Relaxed structures from a DFT study of the reaction O-H* + Sn(tBu)(NMe2)3 → O-Sn(tBu)(NMe2)2* + HNMe2 (first ligand exchange) on hydroxylated wurtzite ZnO(0001), with 5.6 bridging OH per nm²

They can include metastable forms and reference structures, such as a clean host or a free molecule. Learned potentials proposed many of the starting structures, and made any amorphous part.

A slab (C10H39N3O54SnZn48), relaxed in r2SCAN+rVV10 with the first 54 atoms held:
155
Lattice="11.174 0 0 -5.587 9.677 0 0 0 30" pbc="T T F"
H 0.863 1.576 6
H 6.45 1.576 6
H 0.863 4.802 6
H 6.45 4.801 6
H 0.863 8.027 6
H 6.45 8.027 6
O 0.86 1.577 6.964
O 6.447 1.577 6.964
O 3.672 3.197 6.997
O 9.259 3.197 6.997
O 0.86 4.803 6.964
O 6.447 4.803 6.964
O -1.915 6.423 6.997
O 3.672 6.423 6.997
O 0.86 8.028 6.964
O 6.447 8.029 6.964
O -1.915 9.648 6.997
O 3.672 9.649 6.997
Zn 4.475 1.585 7.592
Zn 10.062 1.585 7.592
Zn 1.898 3.19 7.625
Zn 7.486 3.19 7.625
Zn -1.112 4.81 7.592
Zn 4.475 4.81 7.592
Zn -3.689 6.416 7.625
Zn 1.899 6.416 7.625
Zn -1.112 8.036 7.592
Zn 4.475 8.036 7.592
Zn -3.689 9.642 7.625
Zn 1.898 9.642 7.625
O 4.606 1.587 9.586
O 10.193 1.587 9.586
O 1.751 3.179 9.559
O 7.339 3.179 9.559
O -0.981 4.812 9.586
O 4.606 4.812 9.586
O 1.752 6.405 9.559
O 7.339 6.405 9.559
O -0.981 8.038 9.586
O 4.606 8.038 9.586
O -3.836 9.63 9.559
O 1.751 9.63 9.559
Zn 3.638 3.2 10.166
Zn 9.225 3.2 10.166
Zn -1.949 6.425 10.166
Zn 3.638 6.425 10.166
Zn -1.949 9.651 10.166
Zn 3.638 9.651 10.166
Zn 0.864 1.565 10.272
Zn 6.451 1.565 10.272
Zn 0.864 4.791 10.272
Zn 6.451 4.79 10.272
Zn 0.864 8.016 10.272
Zn 6.451 8.016 10.272
O 3.6 3.156 12.137
O 9.198 3.223 12.122
O 3.568 6.41 12.139
O -1.995 6.463 12.131
O -1.97 9.614 12.126
O 3.592 9.667 12.136
O 0.878 1.557 12.233
O 6.468 1.603 12.235
O 0.901 4.78 12.241
O 6.455 4.818 12.215
O 0.902 8.019 12.234
O 6.428 8.006 12.211
Zn 4.557 1.543 12.73
Zn 10.136 1.605 12.702
Zn 4.546 4.795 12.684
Zn -1.028 4.85 12.678
Zn 4.528 8.031 12.702
Zn -0.996 8.033 12.783
Zn 1.799 3.157 12.928
Zn 7.39 3.23 12.902
Zn 7.368 6.422 12.936
Zn -3.787 9.591 12.874
Zn 1.775 9.65 12.927
Zn 1.769 6.407 12.976
O 10.122 1.68 14.648
O 4.483 4.748 14.607
O -1.028 4.936 14.594
O 4.435 8.045 14.636
O 4.549 1.464 14.673
O -0.909 8.052 14.716
O -3.796 9.526 14.837
O 7.367 0.072 14.915
O 7.438 3.314 14.893
O 7.347 6.44 14.908
O 1.809 3.07 14.975
O 1.747 6.348 15.015
Zn 9.289 0.037 15.309
Zn 3.745 3.11 15.348
Zn 3.679 6.376 15.332
Zn 0.753 1.424 15.377
Zn 6.361 1.73 15.378
Zn -1.842 3.327 15.353
Zn 0.726 4.694 15.434
Zn -1.932 6.503 15.377
Zn -1.923 9.565 15.446
Zn 6.216 8 15.548
Zn 6.247 4.841 15.561
Zn 0.797 8.057 15.663
O 10.928 0.054 16.641
O 5.239 6.358 16.645
O 5.358 3.126 16.651
O -0.502 3.769 16.823
O -1.134 6.527 17.17
H 7.871 0.472 17.265
O -1.588 9.368 17.346
H -0.956 5.601 17.404
H -0.25 3.192 17.55
H -3.561 7.349 17.503
H 3.198 7.976 17.464
H 10.88 0.053 17.602
H 5.274 2.992 17.601
H 5.172 6.342 17.603
N 1.121 8.404 17.627
H 6.142 0.754 17.662
H 2.159 6.571 17.793
C 7.017 0.137 17.879
H -2.401 9.449 17.879
C 2.303 7.63 18.012
C -3.874 7.439 18.548
H 6.329 7.968 18.572
H 0.826 4.959 18.667
H 7.295 0.317 18.919
H 7.097 6.405 18.9
Sn -0.805 7.902 18.863
H -1.822 4.846 18.983
H 2.535 7.73 19.081
N -2.89 8.144 19.313
H 3.597 0.997 19.599
H 5.154 1.856 19.688
C 0.834 5.225 19.729
H 1.776 5.728 19.947
C -1.633 5.193 20.001
C -0.377 6.06 20.133
C 4.533 1.06 20.156
N -0.387 9.47 20.201
H 0.833 4.284 20.299
H -2.525 5.715 20.345
H -1.514 4.3 20.631
C -3.332 8.314 20.678
H -4.256 8.916 20.715
H 6.987 0.728 20.86
H 1.397 8.641 20.939
C 0.764 9.522 21.06
H 4.292 1.424 21.169
H -3.566 7.361 21.187
H -2.569 8.828 21.262
C -0.243 6.441 21.606
H 0.713 6.913 21.83
H -1.034 7.117 21.935
H 0.486 9.582 22.127
H -0.305 5.532 22.222

A slab (C10H39N3O54SnZn48), relaxed in r2SCAN+rVV10 with the first 54 atoms held:
155
Lattice="11.174 0 0 -5.587 9.677 0 0 0 30" pbc="T T F"
H 0.863 1.576 6
H 6.45 1.576 6
H 0.863 4.802 6
H 6.45 4.801 6
H 0.863 8.027 6
H 6.45 8.027 6
O 0.86 1.577 6.964
O 6.447 1.577 6.964
O 3.672 3.197 6.997
O 9.259 3.197 6.997
O 0.86 4.803 6.964
O 6.447 4.803 6.964
O -1.915 6.423 6.997
O 3.672 6.423 6.997
O 0.86 8.028 6.964
O 6.447 8.029 6.964
O -1.915 9.648 6.997
O 3.672 9.649 6.997
Zn 4.475 1.585 7.592
Zn 10.062 1.585 7.592
Zn 1.898 3.19 7.625
Zn 7.486 3.19 7.625
Zn -1.112 4.81 7.592
Zn 4.475 4.81 7.592
Zn -3.689 6.416 7.625
Zn 1.899 6.416 7.625
Zn -1.112 8.036 7.592
Zn 4.475 8.036 7.592
Zn -3.689 9.642 7.625
Zn 1.898 9.642 7.625
O 4.606 1.587 9.586
O 10.193 1.587 9.586
O 1.751 3.179 9.559
O 7.339 3.179 9.559
O -0.981 4.812 9.586
O 4.606 4.812 9.586
O 1.752 6.405 9.559
O 7.339 6.405 9.559
O -0.981 8.038 9.586
O 4.606 8.038 9.586
O -3.836 9.63 9.559
O 1.751 9.63 9.559
Zn 3.638 3.2 10.166
Zn 9.225 3.2 10.166
Zn -1.949 6.425 10.166
Zn 3.638 6.425 10.166
Zn -1.949 9.651 10.166
Zn 3.638 9.651 10.166
Zn 0.864 1.565 10.272
Zn 6.451 1.565 10.272
Zn 0.864 4.791 10.272
Zn 6.451 4.79 10.272
Zn 0.864 8.016 10.272
Zn 6.451 8.016 10.272
O 3.614 3.153 12.13
O 9.199 3.221 12.124
O 3.57 6.407 12.136
O -1.989 6.453 12.14
O -1.99 9.614 12.134
O 3.585 9.655 12.128
O 0.879 1.56 12.218
O 6.467 1.603 12.236
O 0.898 4.783 12.242
O 6.462 4.825 12.215
O 0.893 8.02 12.236
O 6.439 8.025 12.216
Zn 4.554 1.534 12.732
Zn 10.143 1.59 12.682
Zn -1.024 4.842 12.695
Zn 4.55 4.793 12.679
Zn 4.536 8.028 12.694
Zn -1.006 8.039 12.783
Zn 1.808 3.15 12.911
Zn 7.388 3.231 12.896
Zn 7.366 6.434 12.934
Zn -3.804 9.618 12.929
Zn 1.775 9.649 12.924
Zn 1.772 6.41 12.966
O 10.106 1.632 14.611
O 4.502 4.744 14.601
O -1.015 4.895 14.63
O 4.442 8.024 14.623
O 4.558 1.445 14.677
O -0.928 8.047 14.722
O 7.36 0.06 14.913
O 1.85 3.081 14.92
O 7.437 3.316 14.894
O 7.349 6.458 14.911
O -3.837 9.598 14.896
O 1.75 6.351 15.009
Zn 9.284 0.007 15.301
Zn 3.76 3.103 15.334
Zn -1.839 3.268 15.314
Zn 3.686 6.366 15.323
Zn 6.366 1.725 15.376
Zn 0.767 4.673 15.399
Zn -1.931 6.483 15.359
Zn 0.686 1.523 15.53
Zn -1.952 9.566 15.452
Zn 6.254 4.852 15.559
Zn 6.213 8.03 15.558
Zn 0.792 8.056 15.647
O 5.239 6.353 16.646
O 10.866 0.009 16.667
O 5.363 3.12 16.651
O -0.27 3.327 16.682
O -1.102 6.48 17.146
H 7.829 0.478 17.268
H -0.985 5.573 17.448
O -1.611 9.311 17.356
H -3.55 7.301 17.514
H 3.188 8.002 17.456
H 10.766 0.009 17.624
H 5.268 2.986 17.6
H -0.301 3.269 17.642
H 5.166 6.324 17.604
N 1.105 8.393 17.62
H 6.096 0.735 17.662
H 2.174 6.577 17.76
C 6.98 0.131 17.88
H -2.421 9.404 17.887
C 2.299 7.634 17.997
H 0.853 4.931 18.536
C -3.86 7.371 18.562
H 6.349 7.909 18.596
H 7.252 0.311 18.921
H -1.815 4.777 18.929
H 7.1 6.331 18.892
Sn -0.792 7.863 18.859
H 2.529 7.722 19.068
N -2.869 8.047 19.341
C 0.866 5.149 19.61
H 3.576 0.905 19.663
H 5.123 1.785 19.735
H 1.815 5.636 19.835
C -1.591 5.109 19.948
H 0.869 4.183 20.138
C -0.333 5.976 20.065
C 4.518 0.978 20.207
N -0.385 9.395 20.235
H -2.478 5.625 20.314
H -1.46 4.205 20.558
C -3.3 8.184 20.713
H -4.219 8.791 20.774
H 6.992 0.667 20.874
H 1.416 8.58 20.947
C 0.777 9.455 21.079
H 4.286 1.331 21.226
H -3.537 7.218 21.198
H -2.529 8.678 21.305
C -0.161 6.316 21.545
H 0.798 6.789 21.753
H -0.946 6.978 21.912
H -0.2 5.391 22.138
H 0.513 9.509 22.149

A slab (C10H39N3O54SnZn48), relaxed in r2SCAN+rVV10 with the first 54 atoms held:
155
Lattice="11.174 0 0 -5.587 9.677 0 0 0 30" pbc="T T F"
H 0.863 1.576 6
H 6.45 1.576 6
H 0.863 4.802 6
H 6.45 4.801 6
H 0.863 8.027 6
H 6.45 8.027 6
O 0.86 1.577 6.964
O 6.447 1.577 6.964
O 3.672 3.197 6.997
O 9.259 3.197 6.997
O 0.86 4.803 6.964
O 6.447 4.803 6.964
O -1.915 6.423 6.997
O 3.672 6.423 6.997
O 0.86 8.028 6.964
O 6.447 8.029 6.964
O -1.915 9.648 6.997
O 3.672 9.649 6.997
Zn 4.475 1.585 7.592
Zn 10.062 1.585 7.592
Zn 1.898 3.19 7.625
Zn 7.486 3.19 7.625
Zn -1.112 4.81 7.592
Zn 4.475 4.81 7.592
Zn -3.689 6.416 7.625
Zn 1.899 6.416 7.625
Zn -1.112 8.036 7.592
Zn 4.475 8.036 7.592
Zn -3.689 9.642 7.625
Zn 1.898 9.642 7.625
O 4.606 1.587 9.586
O 10.193 1.587 9.586
O 1.751 3.179 9.559
O 7.339 3.179 9.559
O -0.981 4.812 9.586
O 4.606 4.812 9.586
O 1.752 6.405 9.559
O 7.339 6.405 9.559
O -0.981 8.038 9.586
O 4.606 8.038 9.586
O -3.836 9.63 9.559
O 1.751 9.63 9.559
Zn 3.638 3.2 10.166
Zn 9.225 3.2 10.166
Zn -1.949 6.425 10.166
Zn 3.638 6.425 10.166
Zn -1.949 9.651 10.166
Zn 3.638 9.651 10.166
Zn 0.864 1.565 10.272
Zn 6.451 1.565 10.272
Zn 0.864 4.791 10.272
Zn 6.451 4.79 10.272
Zn 0.864 8.016 10.272
Zn 6.451 8.016 10.272
O 3.597 3.158 12.132
O 9.199 3.226 12.121
O 3.572 6.414 12.14
O -1.997 6.461 12.13
O -1.971 9.611 12.127
O 3.591 9.663 12.138
O 0.876 1.556 12.231
O 6.474 1.603 12.233
O 0.898 4.779 12.241
O 6.457 4.817 12.215
O 0.901 8.021 12.235
O 6.428 8.004 12.211
Zn 4.56 1.546 12.711
Zn 10.133 1.604 12.699
Zn 4.547 4.795 12.679
Zn -1.03 4.852 12.688
Zn 4.531 8.032 12.718
Zn -0.997 8.026 12.782
Zn 1.798 3.156 12.926
Zn 7.394 3.231 12.905
Zn 7.369 6.422 12.942
Zn -3.793 9.591 12.873
Zn 1.776 9.649 12.932
Zn 1.77 6.406 12.969
O 4.557 1.468 14.649
O 10.115 1.684 14.641
O 4.484 4.739 14.602
O -1.03 4.948 14.604
O -0.911 8.039 14.718
O 4.446 8.048 14.654
O -3.803 9.531 14.838
O 7.361 0.067 14.925
O 7.444 3.312 14.896
O 7.347 6.435 14.911
O 1.811 3.066 14.971
O 1.75 6.345 15.002
Zn 9.285 0.041 15.325
Zn 3.747 3.102 15.341
Zn 3.68 6.371 15.327
Zn 0.743 1.428 15.377
Zn 6.362 1.727 15.38
Zn -1.831 3.332 15.358
Zn 0.731 4.695 15.432
Zn -1.939 6.503 15.408
Zn -1.919 9.567 15.396
Zn 6.248 4.835 15.553
Zn 6.228 7.995 15.576
Zn 0.798 8.05 15.659
O 5.358 3.096 16.65
O 5.224 6.322 16.645
O 10.896 0.103 16.653
O -0.471 3.775 16.826
O -1.176 6.555 17.216
H 8.064 0.238 17.328
O -1.572 9.442 17.314
H -0.19 3.154 17.504
H -0.987 5.638 17.469
H 3.096 7.622 17.493
H -4.059 8.107 17.54
H 10.871 0.084 17.615
H 5.285 2.938 17.597
H 5.146 6.284 17.602
N 1.096 8.327 17.633
H 6.376 0.733 17.662
H 3.207 0.038 17.762
H 1.872 6.374 17.835
C 7.153 0.006 17.909
H -3.511 6.498 18.043
C 2.16 7.408 18.039
C -3.859 7.453 18.438
H 6.328 7.307 18.91
Sn -0.856 7.972 18.886
H 7.412 0.146 18.961
H -1.217 4.616 19.038
H 2.396 7.495 19.107
H 4.058 1.398 19.156
H 1.796 0.326 19.298
N -2.941 8.027 19.353
H 5.7 1.932 19.573
H 1.195 5.198 19.586
H -2.538 5.512 19.818
C 4.842 1.305 19.908
C -1.521 5.139 19.947
C -3.514 9.176 20.001
N -0.369 9.615 20.123
C -0.557 6.255 20.357
C 0.832 5.648 20.513
H -4.447 8.907 20.52
H -1.547 4.388 20.75
H -2.822 9.594 20.732
H 4.473 1.779 20.834
H 7.097 0.572 20.882
H 1.578 6.366 20.859
H 1.129 8.542 21.136
C 0.688 9.539 21.097
H 0.79 4.845 21.264
H -2.039 7.215 21.629
C -1.042 6.778 21.711
H 5.925 0.108 22.115
H -0.377 7.518 22.152
H -1.103 5.934 22.413

A slab (C10H39N3O54SnZn48), relaxed in r2SCAN+rVV10 with the first 54 atoms held:
155
Lattice="11.174 0 0 -5.587 9.677 0 0 0 30" pbc="T T F"
H 0.863 1.576 6
H 6.45 1.576 6
H 0.863 4.802 6
H 6.45 4.802 6
H 0.863 8.027 6
H 6.45 8.027 6
O 0.86 1.577 6.964
O 6.447 1.577 6.964
O 3.672 3.197 6.997
O 9.259 3.197 6.997
O 0.86 4.803 6.964
O 6.447 4.803 6.964
O -1.915 6.423 6.997
O 3.672 6.423 6.997
O 0.86 8.028 6.964
O 6.447 8.029 6.964
O -1.915 9.648 6.997
O 3.672 9.648 6.997
Zn 4.475 1.585 7.592
Zn 10.062 1.585 7.592
Zn 1.898 3.19 7.626
Zn 7.486 3.19 7.626
Zn -1.112 4.81 7.592
Zn 4.475 4.81 7.592
Zn -3.688 6.416 7.626
Zn 1.898 6.416 7.626
Zn -1.112 8.036 7.592
Zn 4.475 8.036 7.592
Zn -3.688 9.642 7.626
Zn 1.898 9.642 7.626
O 4.606 1.587 9.586
O 10.193 1.587 9.586
O 1.752 3.179 9.559
O 7.339 3.179 9.559
O -0.981 4.812 9.586
O 4.606 4.812 9.586
O 1.752 6.405 9.559
O 7.339 6.405 9.559
O -0.981 8.038 9.586
O 4.606 8.038 9.586
O -3.836 9.63 9.559
O 1.752 9.63 9.559
Zn 3.638 3.2 10.166
Zn 9.225 3.2 10.166
Zn -1.949 6.425 10.166
Zn 3.638 6.425 10.166
Zn -1.949 9.651 10.166
Zn 3.638 9.651 10.166
Zn 0.864 1.565 10.272
Zn 6.451 1.565 10.272
Zn 0.864 4.791 10.272
Zn 6.451 4.79 10.272
Zn 0.864 8.016 10.272
Zn 6.451 8.016 10.272
O 3.562 3.193 12.125
O 9.193 3.249 12.148
O -1.963 6.413 12.146
O 3.592 6.424 12.117
O -1.992 9.619 12.14
O 3.568 9.658 12.113
O 0.892 1.56 12.224
O 6.472 1.588 12.219
O 0.868 4.763 12.232
O 6.472 4.8 12.217
O 6.477 8.027 12.222
O 0.867 8.025 12.255
Zn 4.549 1.579 12.649
Zn 10.143 1.598 12.637
Zn 4.558 4.797 12.648
Zn 4.56 8.052 12.642
Zn -1.01 4.833 12.826
Zn -1.047 8.022 12.783
Zn 7.376 3.195 12.939
Zn 1.778 6.374 12.89
Zn 7.392 6.41 12.923
Zn 1.774 9.658 12.929
Zn 1.767 3.166 12.977
Zn -3.8 9.635 12.96
O 10.093 1.591 14.545
O 4.527 1.605 14.566
O 4.524 4.807 14.574
O 4.507 8.086 14.564
O -1.042 8.028 14.749
O -0.946 4.884 14.796
O 7.376 3.192 14.937
O 1.823 6.325 14.878
O 7.398 6.405 14.886
O 7.346 0.004 14.957
O 1.782 3.114 14.996
O -3.797 9.628 14.963
Zn 3.748 6.449 15.214
Zn 9.272 0.007 15.305
Zn 3.707 3.202 15.289
Zn 9.288 3.205 15.306
Zn 0.846 7.96 15.337
Zn 3.706 0.017 15.366
Zn 6.232 1.608 15.549
Zn 6.266 4.83 15.507
Zn -1.898 6.437 15.508
Zn 6.269 8.024 15.493
Zn 0.606 1.528 15.581
Zn 0.814 4.717 15.714
O 5.372 6.496 16.62
O -0.522 3.008 16.74
O 5.247 3.285 16.696
O 5.213 9.646 16.69
O 4.97 0.372 16.93
H 7.94 4.646 16.941
H 3.433 5.232 17.249
O 0.433 7.657 17.242
H 2.542 6.786 17.384
H -3.662 7.549 17.42
H 0.015 8.538 17.401
H 4.669 1.083 17.503
H 10.657 0.066 17.635
H 2.235 3.113 17.569
H 5.16 3.409 17.646
H 5.225 6.612 17.562
H -0.784 2.866 17.653
N -2.006 6.24 17.656
N 1.407 5.045 17.788
C 2.673 5.791 17.807
H -2.124 8.352 17.796
C -2.864 5.058 17.888
C -2.74 7.475 18.008
C 1.731 3.717 18.336
H -2.312 4.266 18.392
H 7.433 5.303 18.494
H 0.847 3.181 18.657
H 3.066 5.903 18.831
Sn -0.1 6.258 18.752
H 1.287 9.338 18.878
H -3.038 7.507 19.065
H 2.416 3.801 19.189
H 2.509 8.199 19.446
C 1.607 8.745 19.735
H -1.092 9.221 19.738
N -0.79 4.782 20.135
H -2.63 5.808 20.282
C 0.508 7.823 20.255
H 1.887 9.439 20.54
C -0.72 8.665 20.602
H 1.112 4.059 20.723
C -2.022 5.087 20.83
H -0.215 2.931 21.006
C 0.064 3.999 21.005
H 8.527 4.191 20.98
H -1.537 8.061 21.005
H 1.876 6.488 21.317
H -0.449 9.4 21.374
C 0.998 7.11 21.509
H -1.842 5.515 21.833
H 0.228 6.477 21.949
H 0.002 4.336 22.052
H 1.284 7.856 22.263

A slab (C8H32N2O54SnZn48), relaxed in r2SCAN+rVV10 with the first 54 atoms held:
145
Lattice="11.174 0 0 -5.587 9.677 0 0 0 30" pbc="T T F"
H 0.863 1.576 6
H 6.45 1.576 6
H 0.863 4.802 6
H 6.45 4.801 6
H 0.863 8.027 6
H 6.45 8.027 6
O 0.86 1.577 6.964
O 6.447 1.577 6.964
O 3.672 3.197 6.997
O 9.259 3.197 6.997
O 0.86 4.803 6.964
O 6.447 4.803 6.964
O -1.915 6.423 6.997
O 3.672 6.423 6.997
O 0.86 8.028 6.964
O 6.447 8.029 6.964
O -1.915 9.648 6.997
O 3.672 9.649 6.997
Zn 4.475 1.585 7.592
Zn 10.062 1.585 7.592
Zn 1.898 3.19 7.625
Zn 7.486 3.19 7.625
Zn -1.112 4.81 7.592
Zn 4.475 4.81 7.592
Zn -3.689 6.416 7.625
Zn 1.899 6.416 7.625
Zn -1.112 8.036 7.592
Zn 4.475 8.036 7.592
Zn -3.689 9.642 7.625
Zn 1.898 9.642 7.625
O 4.606 1.587 9.586
O 10.193 1.587 9.586
O 1.751 3.179 9.559
O 7.339 3.179 9.559
O -0.981 4.812 9.586
O 4.606 4.812 9.586
O 1.752 6.405 9.559
O 7.339 6.405 9.559
O -0.981 8.038 9.586
O 4.606 8.038 9.586
O -3.836 9.63 9.559
O 1.751 9.63 9.559
Zn 3.638 3.2 10.166
Zn 9.225 3.2 10.166
Zn -1.949 6.425 10.166
Zn 3.638 6.425 10.166
Zn -1.949 9.651 10.166
Zn 3.638 9.651 10.166
Zn 0.864 1.565 10.272
Zn 6.451 1.565 10.272
Zn 0.864 4.791 10.272
Zn 6.451 4.79 10.272
Zn 0.864 8.016 10.272
Zn 6.451 8.016 10.272
O 3.605 3.156 12.121
O 9.199 3.215 12.139
O -1.972 6.352 12.131
O 3.592 6.404 12.135
O -2.024 9.598 12.12
O 3.601 9.675 12.14
O 0.857 1.563 12.233
O 6.479 1.603 12.227
O 0.889 4.796 12.234
O 6.445 4.829 12.224
O 0.889 8.057 12.234
O 6.463 8.056 12.219
Zn 4.553 1.525 12.652
Zn 4.537 4.776 12.704
Zn -1.042 7.993 12.657
Zn 4.552 8.039 12.669
Zn 10.137 1.614 12.785
Zn -0.996 4.775 12.828
Zn 1.79 3.165 12.915
Zn 7.395 3.233 12.91
Zn 1.773 6.419 12.916
Zn 7.382 6.449 12.878
Zn 1.8 9.676 12.92
Zn -3.814 9.656 12.985
O 4.563 1.363 14.568
O -1.049 7.873 14.579
O 4.491 8.027 14.594
O 10.052 1.651 14.72
O 4.487 4.699 14.653
O -0.914 4.754 14.783
O 1.877 3.106 14.878
O 7.329 3.311 14.89
O 1.778 6.485 14.916
O 7.377 6.5 14.861
O 7.372 0.053 14.972
O -3.791 9.65 14.988
Zn 3.751 2.997 15.311
Zn -1.92 6.316 15.338
Zn 3.703 6.386 15.274
Zn 3.721 9.652 15.338
Zn 6.317 1.697 15.378
Zn 6.294 4.934 15.378
Zn 0.721 8.11 15.36
Zn -1.876 9.474 15.353
Zn 9.272 3.238 15.612
Zn 0.936 4.706 15.587
Zn 6.24 8.057 15.563
Zn 0.672 1.59 15.651
O 5.295 6.379 16.622
O 5.258 9.546 16.714
O 5.128 2.669 16.778
O 0.011 3.005 16.909
O -0.554 8.881 16.869
O -1.362 6.167 17.297
H 3.436 4.598 17.397
H 2.668 6.945 17.469
H -1.011 7.052 17.507
H -0.215 9.545 17.478
H 7.617 1.746 17.568
H 4.825 2.253 17.59
N 8.654 3.597 17.645
H 6.578 3.983 17.565
N 1.422 5.231 17.626
H 7.638 5.437 17.627
H 5.21 6.278 17.574
H 5.174 9.524 17.67
H 2.262 3.313 17.77
H 0.961 7.29 17.785
H 9.349 1.642 17.963
C 2.535 4.349 17.98
C 7.496 4.417 17.983
C 1.77 6.591 18.005
C 8.442 2.229 18.122
Sn -0.561 4.422 18.164
H 2.821 4.431 19.039
H 7.333 4.471 19.073
H 2.005 6.677 19.078
H 8.163 2.187 19.184
H -2.094 6.27 20.198
H -0.426 6.843 20.169
C -0.609 4.673 20.369
H 1.494 5.218 20.567
C -1.096 6.1 20.609
H 8.586 3.796 20.66
H 1.184 3.491 20.777
H -1.26 2.645 20.852
C -1.565 3.68 21.018
C 0.783 4.491 20.959
H -1.14 6.295 21.69
H 0.735 4.634 22.048
H -1.576 3.849 22.104

A slab (C8H32N2O54SnZn48), relaxed in r2SCAN+rVV10 with the first 54 atoms held:
145
Lattice="11.174 0 0 -5.587 9.677 0 0 0 30" pbc="T T F"
H 0.863 1.576 6
H 6.45 1.576 6
H 0.863 4.802 6
H 6.45 4.801 6
H 0.863 8.027 6
H 6.45 8.027 6
O 0.86 1.577 6.964
O 6.447 1.577 6.964
O 3.672 3.197 6.997
O 9.259 3.197 6.997
O 0.86 4.803 6.964
O 6.447 4.803 6.964
O -1.915 6.423 6.997
O 3.672 6.423 6.997
O 0.86 8.028 6.964
O 6.447 8.029 6.964
O -1.915 9.648 6.997
O 3.672 9.649 6.997
Zn 4.475 1.585 7.592
Zn 10.062 1.585 7.592
Zn 1.898 3.19 7.625
Zn 7.486 3.19 7.625
Zn -1.112 4.81 7.592
Zn 4.475 4.81 7.592
Zn -3.689 6.416 7.625
Zn 1.899 6.416 7.625
Zn -1.112 8.036 7.592
Zn 4.475 8.036 7.592
Zn -3.689 9.642 7.625
Zn 1.898 9.642 7.625
O 4.606 1.587 9.586
O 10.193 1.587 9.586
O 1.751 3.179 9.559
O 7.339 3.179 9.559
O -0.981 4.812 9.586
O 4.606 4.812 9.586
O 1.752 6.405 9.559
O 7.339 6.405 9.559
O -0.981 8.038 9.586
O 4.606 8.038 9.586
O -3.836 9.63 9.559
O 1.751 9.63 9.559
Zn 3.638 3.2 10.166
Zn 9.225 3.2 10.166
Zn -1.949 6.425 10.166
Zn 3.638 6.425 10.166
Zn -1.949 9.651 10.166
Zn 3.638 9.651 10.166
Zn 0.864 1.565 10.272
Zn 6.451 1.565 10.272
Zn 0.864 4.791 10.272
Zn 6.451 4.79 10.272
Zn 0.864 8.016 10.272
Zn 6.451 8.016 10.272
O 9.19 3.227 12.119
O -1.995 6.455 12.12
O -1.966 9.612 12.123
O 3.606 9.649 12.147
O 0.861 1.607 12.212
O 3.606 3.147 12.153
O 0.901 4.802 12.245
O 6.443 4.804 12.21
O 3.59 6.414 12.152
O 0.926 8.022 12.236
O 6.426 7.991 12.189
O 6.456 1.584 12.255
Zn 10.126 1.607 12.697
Zn 4.545 4.792 12.71
Zn -1.03 4.851 12.698
Zn -0.985 8.015 12.749
Zn 4.546 1.532 12.768
Zn 4.556 8.024 12.767
Zn -3.826 9.611 12.779
Zn 1.798 3.183 12.94
Zn 7.384 3.227 12.895
Zn 7.364 6.415 12.923
Zn 1.796 9.647 12.942
Zn 1.795 6.41 12.984
O 10.091 1.683 14.638
O 4.482 4.73 14.643
O -1.051 4.941 14.61
O 4.508 1.404 14.742
O -0.863 8.037 14.673
O 4.548 8.037 14.704
O -3.901 9.618 14.697
O 7.415 3.284 14.885
O 7.329 6.389 14.864
O 7.41 0.061 14.968
O 1.797 3.129 14.987
O 1.809 6.367 15.038
Zn 9.362 0.011 15.33
Zn 0.73 1.486 15.346
Zn -1.862 3.327 15.341
Zn -2.054 9.48 15.308
Zn 6.352 1.709 15.37
Zn 3.729 3.096 15.381
Zn 3.762 6.397 15.368
Zn -1.977 6.548 15.433
Zn 0.689 4.749 15.461
Zn 6.262 4.843 15.546
Zn 0.851 8.056 15.576
Zn 6.428 8.033 15.704
O 10.961 0.112 16.687
O 5.37 3.096 16.672
O 5.322 6.372 16.732
O -2.707 8.276 16.75
O -0.53 3.66 16.856
O -0.859 6.286 17.082
H -0.257 2.95 17.446
H -0.89 5.366 17.402
H 7.878 0.18 17.489
H 10.915 0.151 17.646
H 2.275 0.683 17.557
H 5.258 2.94 17.615
H 6.217 0.82 17.685
H 5.223 6.241 17.679
N 0.769 8.394 17.651
H 2.667 7.464 17.845
C 6.909 0.031 17.986
H 3.087 2.213 17.986
H 1.272 6.379 18.036
Sn -1.364 8.085 18.196
C 1.649 7.376 18.253
C 2.818 1.199 18.352
H -2.977 5.455 18.594
N 3.971 0.436 18.748
H 7.154 6.813 19.017
H 7.082 0.14 19.063
H 2.111 1.363 19.189
H 1.728 7.502 19.342
C -3.249 6.139 19.402
H -0.631 5.265 19.644
H 5.1 1.95 19.725
C 4.587 0.988 19.924
C -2.039 6.909 19.936
H 7.484 5.543 20.212
H 5.341 0.313 20.338
C -0.978 5.936 20.434
H 3.856 1.188 20.727
H -3.186 8.597 20.706
H -0.108 6.452 20.847
C -2.479 7.841 21.057
H -1.397 5.309 21.234
H -1.635 8.364 21.511
H -2.973 7.261 21.849
